Relaxed crystal structures

UPdP (P63/mmc), relaxed in PBE:
{"group": "P6_3/mmc", "cell": {"a": 4.194, "c": 7.507}, "sites": [["U", "2a", 0, 0, 0], ["Pd", "2d", "1/3", "2/3", 0.75], ["P", "2c", "1/3", "2/3", 0.25]]}

UAuP (P63/mmc), relaxed in PBE:
{"group": "P6_3/mmc", "cell": {"a": 4.27, "c": 7.729}, "sites": [["U", "2a", 0, 0, 0], ["Au", "2d", "1/3", "2/3", 0.75], ["P", "2c", "1/3", "2/3", 0.25]]}
